Cr7Sn (Pm-3)

This crystal was built from V7Ge (Pm-3; itself a constructed crystal) by replacing V by Cr, then replacing Ge by Sn.

How was it computed?
VASP relaxed the cell in r2SCAN, with PBE PAW potentials (Cr, Sn_d), a 500 eV cutoff, Gaussian smearing of 0.1 eV. A copy was also relaxed with the hybrid HSE06 (our DFT code), PBEsol (VASP) and the machine-learned potential MACE-MPA-0.

Computing times, on virtual CPUs of a shared AMD EPYC server
Method | k-points | One run
r2SCAN (VASP) | 9×9×9 | not given
PBEsol (VASP) | 9×9×9 | not given
r2SCAN+rVV10 (VASP) | 9×9×9 | not given
TM (VASP) | 9×9×9 | not given
HSE06 (our DFT code) | 7×7×7 | 44 s on 6 CPUs
MACE-MPA-0 | n/a | under 1 s on 1 CPU
One run is the wall time to compute the 8-atom cell from scratch, at fixed geometry with those k-points, plus any analysis of its bands, orbitals and charges, which differs between methods.

The properties listed below are for a state with no moment on Cr. Optical values are for the mean permittivity over polarisations, from direct transitions, broadened by 0.1 eV or more, and lack excitons, local fields and phonons. They have a k-mesh of their own (16×16×16), which can leave them a few per cent off. Free electrons have Gaussian fillings of 0.2 eV here, and an assumed damping of 0.1 eV. In tests on known metals, the reflectance of orange or red light was typically 5 points off, but up to 30 in coloured ones such as copper and gold. In tests on known crystals, the index and extinction at 193 nm were typically 0.1 off, and at times 0.6. HSE06 tends to make a metal's bands too wide and its moments too large, so a GGA is often nearer to measurement. The density of states is a broadened average over interpolated bands, and can be 20% or more from the value at the Fermi level itself.

What does the calculation predict?
Property | r2SCAN | HSE06 | PBEsol | MACE-MPA-0
Formation energy (eV/atom) | 0.470 | 1.195 | 0.206 | 0.266
Volume per atom (Å³) | 12.62 | 12.45 | 12.39 | 12.60
Reflectance at 589 nm (%) | 64.7 | n/a | 65.3 | n/a
Refractive index at 589 nm | 3.36 | n/a | 3.77 | n/a
Extinction coefficient at 193 nm | 2.39 | n/a | 2.14 | n/a
Bulk modulus (GPa) | n/a | n/a | n/a | 193
Density of states at E_F (states/eV per atom) | 1.00 | 0.68 | 0.93 | n/a

It has no band gap in r2SCAN, and the states at the Fermi level are mainly Cr d. It has none in HSE06 either.

What is known of its stability?
At 0 K, LDA in our DFT code finds no imaginary vibration at the zone centre. In r2SCAN it is unstable against its elements.

Where are the atoms?
data_Cr7Sn
_symmetry_space_group_name_H-M 'Pm-3'
_symmetry_Int_Tables_number 200
_cell_length_a 4.657
_cell_length_b 4.657
_cell_length_c 4.657
_cell_angle_alpha 90
_cell_angle_beta 90
_cell_angle_gamma 90
loop_
_atom_site_label
_atom_site_fract_x
_atom_site_fract_y
_atom_site_fract_z
Cr1 0 0 0
Cr2 0 0.5 0.2149
Sn1 0.5 0.5 0.5